Relaxed surfaces of ScZr3N4 (Pm-3m)

Miller indices refer to the conventional cell with roughly a = 4.6 Å. A slab's termination, or an adsorbate's site, needn't be the most stable one. Unless it was free, the lattice is the bulk crystal's, which may come from another functional.

A (100) slab with CO added as an adsorbate (CN16OSc4Zr12), relaxed in r2SCAN with the first 16 atoms held:
34
Lattice="4.5628 4.5628 0 -4.5628 4.5628 0 0 0 21.8442" pbc="T T F"
N 0 0 6.233
N -2.281 2.281 6.205
N 2.281 2.281 6.205
N 0 4.563 6.233
Zr 0 2.281 6.364
Zr -2.281 4.563 6.364
Zr 2.281 4.563 6.364
Zr 0 6.844 6.364
Sc 0 0 8.531
Zr -2.281 2.281 8.531
N 0 2.281 8.531
Zr 2.281 2.281 8.531
N -2.281 4.563 8.531
Sc 0 4.563 8.531
N 2.281 4.563 8.531
N 0 6.844 8.531
Zr -0.006 2.281 10.76
Zr -2.29 4.565 10.798
Zr 2.272 4.56 10.798
Zr -0.004 6.844 10.774
N -0.004 4.576 10.859
N -2.278 6.844 10.942
N 2.26 6.844 10.942
N -0.004 9.112 10.859
N 0.011 2.28 12.838
N 2.268 4.548 13.019
N -2.294 4.577 13.019
Sc -0.03 0.029 13.083
Sc -0.029 4.532 13.084
N -0.006 6.844 13.149
Zr -2.277 2.281 13.196
Zr -2.24 6.844 13.192
C -0.245 2.281 14.231
O 0.951 2.283 14.886

A (100) slab with CO added as an adsorbate (CN16OSc4Zr12), relaxed in r2SCAN with the first 16 atoms held:
34
Lattice="4.5628 4.5628 0 -4.5628 4.5628 0 0 0 21.8442" pbc="T T F"
N 0 2.281 6.245
N -2.281 4.563 6.245
N 2.281 4.563 6.245
N 0 6.844 6.245
Sc 0 0 6.319
Sc 0 4.563 6.319
Zr -2.281 2.281 6.354
Zr 2.281 2.281 6.354
N 0 0 8.531
N -2.281 2.281 8.531
Zr 0 2.281 8.531
N 2.281 2.281 8.531
Zr -2.281 4.563 8.531
N 0 4.563 8.531
Zr 2.281 4.563 8.531
Zr 0 6.844 8.531
Zr -2.278 2.287 10.782
Sc -0.009 4.559 10.794
Sc 4.551 4.552 10.764
Zr -2.282 6.827 10.772
N -0.003 2.295 10.927
N -2.27 4.563 10.921
N 2.267 4.565 10.887
N 0.001 6.822 10.909
N 4.502 4.566 12.783
N 2.303 2.316 12.999
N -2.252 2.253 13.091
Zr 0.018 2.307 13.117
Zr 2.29 4.535 13.068
Zr 0.001 6.836 13.121
N -0.019 4.547 13.17
Zr -2.367 4.554 13.174
C 0.005 8.88 14.196
O 0.721 0.856 14.731

A (100) slab with CO added as an adsorbate (CN16OSc4Zr12), relaxed in r2SCAN with the first 16 atoms held:
34
Lattice="4.5628 4.5628 0 -4.5628 4.5628 0 0 0 21.8442" pbc="T T F"
N 0 0 6.233
N -2.281 2.281 6.205
N 2.281 2.281 6.205
N 0 4.563 6.233
Zr 0 2.281 6.364
Zr -2.281 4.563 6.364
Zr 2.281 4.563 6.364
Zr 0 6.844 6.364
Sc 0 0 8.531
Zr -2.281 2.281 8.531
N 0 2.281 8.531
Zr 2.281 2.281 8.531
N -2.281 4.563 8.531
Sc 0 4.563 8.531
N 2.281 4.563 8.531
N 0 6.844 8.531
Zr 0.011 2.275 10.763
Zr -2.279 4.546 10.805
Zr 2.28 4.57 10.816
Zr 0.013 6.84 10.794
N 0.003 4.571 10.873
N -2.262 6.847 10.904
N 2.267 6.848 10.933
N 0 9.107 10.862
N 0.057 2.272 12.819
N -2.315 4.612 12.981
N 2.248 4.536 13.064
Zr -2.277 6.806 13.105
N 0.013 6.823 13.132
Sc -0.001 0.008 13.179
Zr -2.207 2.267 13.223
Sc -0.03 4.557 13.19
C -0.042 2.037 14.225
O -0.761 3.153 14.728

A (100) slab with CO added as an adsorbate (CN16OSc4Zr12), relaxed in r2SCAN with the first 16 atoms held:
34
Lattice="4.5628 4.5628 0 -4.5628 4.5628 0 0 0 21.8442" pbc="T T F"
N 0 2.281 6.245
N -2.281 4.563 6.245
N 2.281 4.563 6.245
N 0 6.844 6.245
Sc 0 0 6.319
Sc 0 4.563 6.319
Zr -2.281 2.281 6.354
Zr 2.281 2.281 6.354
N 0 0 8.531
N -2.281 2.281 8.531
Zr 0 2.281 8.531
N 2.281 2.281 8.531
Zr -2.281 4.563 8.531
N 0 4.563 8.531
Zr 2.281 4.563 8.531
Zr 0 6.844 8.531
Sc 0 4.586 10.826
Zr -2.253 6.844 10.787
N 0 6.844 10.817
Zr 2.252 6.844 10.787
Sc 0 9.103 10.825
N 0 2.281 10.853
N -2.282 4.563 10.886
N 2.281 4.563 10.886
Zr -0.001 2.281 12.984
Zr -2.282 4.562 13.024
Zr 2.281 4.563 13.024
N 0 0.036 13.094
N -2.247 2.281 13.094
N 2.245 2.281 13.093
N 0 4.525 13.092
Zr -0.001 6.843 13.135
C -0.012 6.818 15.426
O -0.024 6.795 16.577

A (100) slab with CO added as an adsorbate (CN16OSc4Zr12), relaxed in HSE06+D4 with the first 16 atoms held:
34
Lattice="4.5628 4.5628 0 -4.5628 4.5628 0 0 0 21.8442" pbc="T T F"
N 0 0 6.233
N -2.281 2.281 6.205
N 2.281 2.281 6.205
N 0 4.563 6.233
Zr 0 2.281 6.364
Zr -2.281 4.563 6.364
Zr 2.281 4.563 6.364
Zr 0 6.844 6.364
Sc 0 0 8.531
Zr -2.281 2.281 8.531
N 0 2.281 8.531
Zr 2.281 2.281 8.531
N -2.281 4.563 8.531
Sc 0 4.563 8.531
N 2.281 4.563 8.531
N 0 6.844 8.531
Zr 0.005 2.281 10.708
Zr -2.29 4.563 10.748
Zr 2.273 4.563 10.748
Zr -0.003 6.844 10.729
N -0.001 4.576 10.823
N 0 9.113 10.822
N -2.278 6.844 10.906
N 2.261 6.844 10.901
N 0.003 2.281 12.78
Sc -0.027 4.549 12.992
N -2.292 4.573 12.965
N 2.272 4.553 12.965
Sc 4.536 4.576 12.992
Zr -2.277 2.281 13.115
Zr -2.243 6.845 13.101
N -0.01 6.844 13.081
C -0.252 2.282 14.15
O 0.921 2.284 14.802
